Relaxed structures: Zr(0001) on Sr-ended SrZrO3(101) (orthorhombic perovskite structure)

The metal film is strained to fit the substrate, and the learned potential PET-MAD placed it. DFT then relaxed the substrate's upper half and the film's two nearest planes, with the rest of the film rigid.

The interface (48 O, 16 Sr and 76 Zr atoms), relaxed in r2SCAN+rVV10:
140
Lattice="8.2028 -8.1875 0 8.2028 8.1875 0 0 0 28.1752" pbc="T T F"
O 4.224 2.042 5.5
O 12.426 2.042 5.5
O 10.363 -3.95 5.731
O 8.1 -2.052 5.691
O 2.164 -0.163 5.724
O 10.367 -0.163 5.724
O 10.363 4.237 5.731
O 8.1 6.135 5.691
Zr 4.192 -4.167 5.963
Zr 8.323 -4.082 5.985
Zr 0.126 -0.016 5.985
Zr 8.329 -0.016 5.985
Zr 4.196 0.063 5.964
Zr 12.399 0.063 5.964
Zr 4.192 4.021 5.963
Zr 8.323 4.106 5.985
O 4.343 -2.051 6.148
O 12.546 -2.051 6.148
O 8.42 -6.143 6.199
O 8.42 2.044 6.199
O 6.255 -4.208 6.287
O 6.255 0.105 6.282
O 14.457 0.106 6.282
O 6.255 3.98 6.287
Sr 2.253 -2.051 7.576
Sr 10.456 -2.051 7.576
Sr 6.393 -2.047 7.815
Sr 6.393 6.141 7.815
O 8.586 -3.769 7.916
O 0.383 -0.325 7.916
O 8.586 -0.325 7.916
O 3.889 0.325 7.914
O 12.092 0.325 7.914
O 3.889 3.769 7.914
O 12.092 3.769 7.914
O 8.586 4.418 7.916
Sr 6.082 2.047 8.014
Sr 14.284 2.047 8.014
Sr 10.238 -6.141 8.07
Sr 10.238 2.047 8.07
O 8.044 2.047 9.632
O 8.038 -6.101 9.665
O 6.213 -3.793 9.68
O 3.829 -2.067 9.706
O 11.995 -2.047 9.67
O 14.406 -0.273 9.725
O 6.2 -0.201 9.754
O 6.205 4.314 9.759
Zr 4.185 -4.101 9.989
Zr 8.261 -4.068 9.991
Zr 0.087 -0.01 9.992
Zr 4.128 -0.04 9.991
Zr 8.278 0.01 10
Zr 12.365 -0.03 9.97
Zr 4.147 4.134 10.025
Zr 8.274 4.085 10.002
O 2.123 0.288 10.193
O 12.663 2.03 10.157
O 4.339 2.056 10.205
O 10.291 -4.322 10.349
O 8.429 -2.016 10.289
O 10.304 0.286 10.257
O 10.316 3.821 10.267
O 8.448 6.109 10.303
Sr 6.312 -2.023 11.715
Sr 2.217 -2.099 11.808
Sr 10.427 -2.053 11.799
Sr 6.116 2.025 11.825
Sr 6.404 6.225 11.782
O 8.119 -7.866 11.921
Sr 6.283 -6.256 11.9
Sr 10.081 -6.188 12.02
O 12.569 -0.3 12.047
Sr 10.275 2.049 11.981
O 7.872 -4.187 12.097
O 4.477 -3.919 12.056
O 12.646 -3.611 12.084
O 4.336 -0.476 12.074
O 7.933 0.295 12.098
O 7.994 3.719 12.102
Zr 12.492 -0.258 14.147
Zr 4.593 -4.082 14.151
Zr 7.699 -3.835 14.194
Zr 12.719 -3.415 14.225
Zr 4.301 -0.792 14.206
Zr 7.91 0.44 14.239
Zr 7.884 3.624 14.224
Zr 1.329 0.226 15.036
Zr 9.953 -1.799 15.09
Zr 10.22 5.414 15.088
Zr 7.001 6.61 15.134
Zr 5.016 1.874 15.174
Zr 10.567 1.984 15.184
Zr 10.272 -5.003 15.271
Zr 14.643 1.668 15.251
Zr 6.706 -1.425 16.687
Zr 12.338 -1.474 17.167
Zr 3.874 0.01 17.246
Zr 4.146 -3.25 17.27
Zr 6.972 1.657 17.301
Zr 6.693 4.8 17.32
Zr 6.887 -4.661 17.363
Zr 9.506 0.013 17.394
Zr 9.5 3.465 17.404
Zr 12.414 1.758 17.468
Zr 4.012 3.512 17.473
Zr 9.451 6.603 17.519
Zr 9.447 -6.506 17.584
Zr 9.456 -3.075 17.572
Zr 14.979 0.026 17.618
Zr 7.581 -6.435 20.015
Zr 4.847 -4.797 20.015
Zr 10.316 -4.797 20.015
Zr 7.581 -3.16 20.015
Zr 13.05 -3.16 20.015
Zr 4.847 -1.522 20.015
Zr 10.316 -1.522 20.015
Zr 2.113 0.115 20.015
Zr 7.581 0.115 20.015
Zr 13.05 0.115 20.015
Zr 4.847 1.753 20.015
Zr 10.316 1.753 20.015
Zr 7.581 3.39 20.015
Zr 10.316 5.028 20.015
Zr 7.581 6.665 20.015
Zr 9.404 -6.435 22.584
Zr 6.67 -4.797 22.584
Zr 3.936 -3.16 22.584
Zr 9.404 -3.16 22.584
Zr 6.67 -1.522 22.584
Zr 12.138 -1.522 22.584
Zr 3.936 0.115 22.584
Zr 9.404 0.115 22.584
Zr 14.873 0.115 22.584
Zr 6.67 1.753 22.584
Zr 12.138 1.753 22.584
Zr 3.936 3.39 22.584
Zr 9.404 3.39 22.584
Zr 6.67 5.028 22.584
Zr 9.404 6.665 22.584

The strained film alone (60 Zr atoms), relaxed in r2SCAN+rVV10:
60
Lattice="8.2028 -8.1875 0 8.2028 8.1875 0 0 0 28.1752" pbc="T T F"
Zr 4.932 -4.78 14.899
Zr 10.413 -4.801 14.918
Zr 7.668 -3.163 14.894
Zr 13.133 -3.145 14.918
Zr 4.929 -1.534 14.919
Zr 10.38 -1.519 14.931
Zr 2.195 0.124 14.905
Zr 7.673 0.121 14.915
Zr 13.122 0.113 14.921
Zr 4.917 1.749 14.926
Zr 10.404 1.766 14.923
Zr 7.67 3.398 14.921
Zr 10.396 5.027 14.926
Zr 7.661 6.663 14.899
Zr 7.659 -6.432 14.963
Zr 9.574 -3.173 17.34
Zr 6.87 -1.523 17.335
Zr 4.122 0.104 17.349
Zr 6.855 1.754 17.343
Zr 12.339 1.763 17.335
Zr 9.585 6.676 17.34
Zr 9.609 -6.437 17.355
Zr 6.845 -4.774 17.352
Zr 4.116 -3.169 17.356
Zr 12.315 -1.537 17.35
Zr 9.594 0.128 17.354
Zr 15.056 0.095 17.355
Zr 4.129 3.399 17.356
Zr 9.583 3.393 17.354
Zr 6.856 5.042 17.352
Zr 7.581 -6.435 20.015
Zr 4.847 -4.797 20.015
Zr 10.316 -4.797 20.015
Zr 7.581 -3.16 20.015
Zr 13.05 -3.16 20.015
Zr 4.847 -1.522 20.015
Zr 10.316 -1.522 20.015
Zr 2.113 0.115 20.015
Zr 7.581 0.115 20.015
Zr 13.05 0.115 20.015
Zr 4.847 1.753 20.015
Zr 10.316 1.753 20.015
Zr 7.581 3.39 20.015
Zr 10.316 5.028 20.015
Zr 7.581 6.665 20.015
Zr 9.404 -6.435 22.584
Zr 6.67 -4.797 22.584
Zr 3.936 -3.16 22.584
Zr 9.404 -3.16 22.584
Zr 6.67 -1.522 22.584
Zr 12.138 -1.522 22.584
Zr 3.936 0.115 22.584
Zr 9.404 0.115 22.584
Zr 14.873 0.115 22.584
Zr 6.67 1.753 22.584
Zr 12.138 1.753 22.584
Zr 3.936 3.39 22.584
Zr 9.404 3.39 22.584
Zr 6.67 5.028 22.584
Zr 9.404 6.665 22.584

The substrate's slab alone (48 O, 16 Sr and 16 Zr atoms), relaxed in r2SCAN+rVV10:
80
Lattice="8.2028 -8.1875 0 8.2028 8.1875 0 0 0 28.1752" pbc="T T F"
O 4.224 2.042 5.5
O 12.426 2.042 5.5
O 10.363 -3.95 5.731
O 8.1 -2.052 5.69
O 2.164 -0.163 5.724
O 10.367 -0.163 5.724
O 10.363 4.237 5.731
O 8.1 6.135 5.69
Zr 4.192 -4.167 5.963
Zr 8.323 -4.082 5.985
Zr 0.126 -0.016 5.985
Zr 8.329 -0.016 5.985
Zr 4.196 0.063 5.964
Zr 12.399 0.063 5.964
Zr 4.192 4.021 5.963
Zr 8.323 4.106 5.985
O 4.343 -2.051 6.148
O 12.546 -2.051 6.148
O 8.42 -6.143 6.199
O 8.42 2.044 6.199
O 6.255 -4.208 6.287
O 6.255 0.105 6.282
O 14.457 0.106 6.282
O 6.255 3.98 6.287
Sr 2.253 -2.051 7.576
Sr 10.456 -2.051 7.576
Sr 6.393 -2.047 7.815
Sr 6.393 6.141 7.815
O 8.586 -3.769 7.916
O 0.383 -0.325 7.916
O 8.586 -0.325 7.916
O 3.889 0.325 7.914
O 12.092 0.325 7.914
O 3.889 3.769 7.914
O 12.092 3.769 7.914
O 8.586 4.418 7.916
Sr 6.082 2.047 8.014
Sr 14.284 2.047 8.014
Sr 10.238 -6.141 8.07
Sr 10.238 2.047 8.07
O 7.948 -6.14 9.674
O 3.723 -2.046 9.722
O 11.926 -2.046 9.722
O 7.948 2.047 9.674
O 6.225 -3.712 9.773
O 6.225 -0.381 9.773
O 14.428 -0.381 9.773
O 6.225 4.476 9.773
Zr 4.166 -4.094 10.015
Zr 8.285 -4.069 10.03
Zr 0.083 -0.024 10.03
Zr 4.165 0.002 10.015
Zr 8.286 -0.024 10.03
Zr 12.368 0.002 10.015
Zr 4.166 4.094 10.015
Zr 8.286 4.118 10.03
O 10.319 -4.514 10.215
O 2.116 0.424 10.214
O 10.319 0.424 10.214
O 4.606 2.048 10.169
O 12.808 2.048 10.169
O 10.319 3.673 10.215
O 8.564 -2.046 10.441
O 8.565 6.141 10.441
Sr 2.435 -2.048 11.837
Sr 6.214 -2.046 11.776
Sr 10.638 -2.048 11.837
Sr 6.214 6.141 11.776
Sr 6.317 -6.14 11.893
Sr 6.317 2.048 11.893
O 8.084 -7.814 12.032
Sr 9.99 -6.14 11.982
O 8.084 -4.464 12.033
O 4.312 -3.724 12.006
O 12.514 -3.724 12.006
O 4.311 -0.369 12.006
O 12.514 -0.369 12.006
O 8.084 0.373 12.032
Sr 9.99 2.048 11.982
O 8.084 3.723 12.033

The strained film alone (60 Zr atoms), relaxed in r2SCAN+rVV10:
60
Lattice="8.2028 -8.1875 0 8.2028 8.1875 0 0 0 28.1752" pbc="T T F"
Zr 7.192 -6.68 14.327
Zr 9.926 -5.042 14.327
Zr 7.192 -3.405 14.327
Zr 12.66 -3.405 14.327
Zr 4.457 -1.767 14.327
Zr 9.926 -1.767 14.327
Zr 1.723 -0.13 14.327
Zr 7.192 -0.13 14.327
Zr 12.66 -0.13 14.327
Zr 4.457 1.508 14.327
Zr 9.926 1.508 14.327
Zr 7.192 3.145 14.327
Zr 12.66 3.145 14.327
Zr 9.926 4.782 14.327
Zr 7.192 6.42 14.327
Zr 9.077 -6.685 16.761
Zr 6.342 -5.047 16.761
Zr 3.608 -3.41 16.761
Zr 9.077 -3.41 16.761
Zr 6.342 -1.772 16.761
Zr 11.811 -1.772 16.761
Zr 3.608 -0.135 16.761
Zr 9.077 -0.135 16.761
Zr 14.545 -0.135 16.761
Zr 6.342 1.503 16.761
Zr 11.811 1.503 16.761
Zr 3.608 3.14 16.761
Zr 9.077 3.14 16.761
Zr 6.342 4.778 16.761
Zr 9.077 6.415 16.761
Zr 7.111 -6.684 19.426
Zr 9.846 -5.046 19.426
Zr 7.111 -3.409 19.426
Zr 12.58 -3.409 19.426
Zr 4.377 -1.771 19.426
Zr 9.846 -1.771 19.426
Zr 1.643 -0.134 19.426
Zr 7.111 -0.134 19.426
Zr 12.58 -0.134 19.426
Zr 4.377 1.503 19.426
Zr 9.846 1.503 19.426
Zr 7.111 3.141 19.426
Zr 12.58 3.141 19.426
Zr 9.846 4.778 19.426
Zr 7.111 6.416 19.426
Zr 8.934 -6.684 21.995
Zr 6.2 -5.046 21.995
Zr 3.466 -3.409 21.995
Zr 8.934 -3.409 21.995
Zr 6.2 -1.771 21.995
Zr 11.668 -1.771 21.995
Zr 3.466 -0.134 21.995
Zr 8.934 -0.134 21.995
Zr 14.403 -0.134 21.995
Zr 6.2 1.503 21.995
Zr 11.668 1.503 21.995
Zr 3.466 3.141 21.995
Zr 8.934 3.141 21.995
Zr 6.2 4.778 21.995
Zr 8.934 6.416 21.995
